Crystal record: Mg2MnN3 (P-1)

Mg2MnN3 was built from Ca2MnN3 (P-1; itself a constructed crystal) by replacing Ca by Mg.

PBEsol: plane-wave DFT (VASP), gave the structure
HSE06: hybrid DFT (VASP), at the PBEsol geometry
PET-OMat-S: machine-learned potential, relaxed for itself

Computing times, on virtual CPUs of a shared Intel Xeon server
Method | k-points | One run
PBEsol (VASP) | 7×7×6 | not given
r2SCAN (VASP) | 7×7×6 | not given
HSE06 (VASP) | 4×4×3 | not given
PET-OMat-S | n/a | under 1 s on 1 CPU
PBEsol+DMFT (w2dynamics) | 8×8×6 | 12 min on 8 CPUs
One run is the wall time to compute the 12-atom cell from scratch, at fixed geometry with those k-points, plus any analysis of its bands, orbitals and charges, which differs between methods. DMFT's k-points and times are for primitive cells, which can have fewer atoms, and one run covers its bands and all the iterations of its loop.

The cell's proportions changed by 30% as it relaxed. The formation energy's elemental references include antiferromagnetic fcc Mn. Bulk Mg2MnN3 was computed with one antiparallel order, which can lower its symmetry. At its relaxed geometry under PBEsol, the parallel order ends about 50 meV per magnetic atom higher, and no other order was tried.

The crystal is triclinic (P-1). Its primitive cell in extended XYZ format, in Å:
12
Lattice="5.0331 0.0492 -0.5537 2.3666 4.712 -0.6317 1.5495 0.4789 5.676" pbc="T T T"
N 2.424 2.151 4.088
N 6.525 3.089 0.402
N 4.421 4.688 1.45
N 4.529 0.552 3.04
N 4.973 4.234 4.362
N 3.976 1.006 0.129
Mg 1.115 1.031 0.518
Mg 7.834 4.209 3.973
Mg 3.592 2.972 0.698
Mg 5.357 2.268 3.792
Mn 2.809 0.589 3.601
Mn 6.141 4.651 0.89

Mn has 4 N at 1.68 to 1.81 Å.

Band gap (eV): PBEsol gives 0.08, HSE06 gives 2.05
Formation energy (eV/atom): PBEsol gives −0.611, PET-OMat-S gives −0.565
Volume per atom (Å³): PBEsol gives 11.57, PET-OMat-S gives 12.06
Bulk modulus (GPa): PET-OMat-S gives 80

In GPAW, PBEsol gives a formation energy of −0.551 eV/atom. Dynamical mean-field theory (PBEsol+DMFT in w2dynamics; U = 6.8 eV and J = 0.76 eV on Mn d; a static U of 6 eV on N p) describes the paramagnet at 600 K. Such results depend on U and J, and some true Mott insulators stay metals. The paramagnet is a metal whose quasiparticles are damped, so its mass enhancement is rough. It has a mass enhancement of 2.1 and unscreened d moments of up to 0.8 μB.

At 0 K, PET-OMat-S finds no imaginary vibration in a supercell of 48 atoms.